Relaxed structures: P63/mmc Zr(0001) on Fm-3m Ni(111)

4 cells of Zr(0001) on 7 of Ni(111), with [2-1-10] along [2-31]; the film is strained by +0.3% and +0.3% in the plane and −0.1% along its normal. The learned potential PET-MAD placed the film on the substrate, for up to three pairs of terminations. DFT then relaxed up to 6 Å on each side of the interface, with the rest of the substrate held and the rest of the film rigid, and the same atoms of each slab alone.

The interface (Ni42Zr20), relaxed in r2SCAN+rVV10:
62
Lattice="-1.2265 6.3729 0 -4.9059 -4.2486 0 0 0 35.84" pbc="T T F"
Ni -4.906 -1.416 6.743
Ni -2.453 -1.416 6.743
Ni -3.679 0.708 6.743
Ni -1.226 0.708 6.743
Ni -4.906 2.832 6.743
Ni -2.453 2.832 6.743
Ni -1.226 4.957 6.743
Ni -4.906 -2.832 8.746
Ni -3.679 -0.708 8.746
Ni -1.226 -0.708 8.746
Ni -4.906 1.416 8.746
Ni -2.453 1.416 8.746
Ni -3.679 3.541 8.746
Ni -1.226 3.541 8.746
Ni -3.679 -2.124 10.749
Ni -4.906 0 10.749
Ni -2.453 0 10.749
Ni 0 0 10.749
Ni -3.679 2.124 10.749
Ni -1.226 2.124 10.749
Ni -2.453 4.249 10.749
Ni -1.222 0.704 12.743
Ni -4.909 2.83 12.744
Ni -2.453 2.832 12.742
Ni -1.227 4.96 12.743
Ni -4.903 -1.417 12.754
Ni -2.455 -1.414 12.755
Ni -3.682 0.703 12.752
Ni -2.437 1.404 14.712
Ni -3.7 3.533 14.723
Ni -1.228 3.565 14.721
Ni -4.901 -2.835 14.75
Ni -3.679 -0.708 14.777
Ni -1.225 -0.705 14.758
Ni -4.912 1.412 14.752
Ni -3.647 2.086 16.684
Ni -1.226 2.172 16.674
Ni -2.509 4.232 16.715
Ni -3.696 -2.15 16.832
Ni -4.934 0.021 16.833
Ni -2.412 0.018 16.822
Ni -6.126 2.127 16.856
Zr -3.615 -0.66 19.001
Zr -1.156 1.435 18.978
Zr -4.262 2.544 18.98
Zr -1.751 4.676 18.99
Zr -4.235 -2.434 21.517
Zr -1.77 -0.31 21.518
Zr -4.841 0.762 21.518
Zr -2.39 2.88 21.508
Zr -3.608 -0.649 24.089
Zr -1.155 1.475 24.089
Zr -4.221 2.537 24.089
Zr -1.768 4.661 24.089
Zr -4.225 -2.427 26.696
Zr -1.772 -0.302 26.696
Zr -4.838 0.76 26.696
Zr -2.385 2.884 26.696
Zr -3.622 -0.659 29.118
Zr -1.169 1.465 29.118
Zr -4.235 2.527 29.118
Zr -1.782 4.651 29.118

The strained slab of P63/mmc Zr(0001) alone (Zr20), relaxed in r2SCAN+rVV10:
20
Lattice="-1.2265 6.3729 0 -4.9059 -4.2486 0 0 0 24" pbc="T T F"
Zr -3.601 -0.638 6.979
Zr -1.146 1.481 6.976
Zr -4.216 2.544 6.978
Zr -1.759 4.67 6.978
Zr -4.216 -2.422 9.376
Zr -1.763 -0.299 9.376
Zr -4.83 0.764 9.379
Zr -2.377 2.887 9.374
Zr -3.602 -0.651 11.999
Zr -1.149 1.473 11.999
Zr -4.215 2.535 11.999
Zr -1.762 4.66 11.999
Zr -4.219 -2.428 14.605
Zr -1.766 -0.304 14.605
Zr -4.832 0.758 14.605
Zr -2.379 2.882 14.605
Zr -3.616 -0.661 17.028
Zr -1.163 1.463 17.028
Zr -4.23 2.525 17.028
Zr -1.777 4.65 17.028
